Relaxed structures from a DFT study of gaseous In(C5Me5); name: (pentamethylcyclopentadienyl)indium

They can include metastable forms and fragments. An ion may have rearranged or come apart. Learned potentials proposed many of the starting structures.

The neutral form of In(C5Me5) (10 C, 15 H and 1 In atoms, singlet), relaxed in ωB97X-D3(BJ):
26
pbc="F F F"
In -1.394 1.675 0.553
C 1.93 1.745 -0.786
C 0.837 0.811 -0.341
C 0.69 0.256 0.966
C 1.6 0.504 2.138
C -0.412 -0.651 0.939
C -0.864 -1.526 2.077
C -0.945 -0.658 -0.386
C -2.056 -1.541 -0.886
C -0.173 0.246 -1.177
C -0.33 0.482 -2.655
H 2.813 1.185 -1.139
H 1.602 2.392 -1.613
H 2.266 2.399 0.033
H 1.071 0.392 3.097
H 2.443 -0.209 2.146
H 2.031 1.516 2.113
H -0.326 -2.49 2.077
H -1.939 -1.753 2.014
H -0.682 -1.052 3.053
H -1.664 -2.507 -1.25
H -2.787 -1.765 -0.094
H -2.603 -1.076 -1.72
H -0.006 1.493 -2.943
H -1.376 0.363 -2.978
H 0.275 -0.234 -3.239

The cation of In(C5Me5) (10 C, 15 H and 1 In atoms, charge +1, doublet), relaxed in ωB97X-D3(BJ):
26
pbc="F F F"
In -1.636 1.972 0.678
C 1.925 1.77 -0.828
C 0.854 0.837 -0.334
C 0.725 0.277 0.938
C 1.603 0.475 2.13
C -0.436 -0.671 0.923
C -0.825 -1.506 2.1
C -0.977 -0.673 -0.357
C -2.089 -1.528 -0.896
C -0.162 0.229 -1.172
C -0.302 0.414 -2.642
H 2.684 1.221 -1.409
H 1.517 2.553 -1.485
H 2.444 2.266 0.004
H 1.016 0.654 3.045
H 2.197 -0.437 2.313
H 2.304 1.308 1.993
H -0.044 -2.259 2.303
H -1.768 -2.041 1.931
H -0.923 -0.902 3.016
H -1.686 -2.331 -1.535
H -2.66 -2.004 -0.088
H -2.793 -0.947 -1.511
H 0.09 1.385 -2.977
H -1.344 0.302 -2.976
H 0.284 -0.366 -3.164

The anion of In(C5Me5) (10 C, 15 H and 1 In atoms, charge -1, doublet), relaxed in ωB97X-D3(BJ):
26
pbc="F F F"
In -1.562 1.973 0.61
C 1.91 1.761 -0.805
C 0.863 0.778 -0.358
C 0.725 0.224 0.952
C 1.623 0.518 2.127
C -0.345 -0.725 0.916
C -0.865 -1.561 2.054
C -0.882 -0.737 -0.399
C -2.037 -1.596 -0.838
C -0.144 0.201 -1.19
C -0.312 0.473 -2.662
H 2.78 1.263 -1.277
H 1.504 2.479 -1.538
H 2.293 2.355 0.04
H 1.117 0.316 3.084
H 2.548 -0.09 2.113
H 1.934 1.576 2.143
H -0.741 -2.644 1.861
H -1.942 -1.384 2.23
H -0.341 -1.337 2.996
H -1.79 -2.674 -0.793
H -2.926 -1.44 -0.2
H -2.337 -1.375 -1.875
H -0.165 1.541 -2.896
H -1.32 0.2 -3.014
H 0.412 -0.095 -3.279
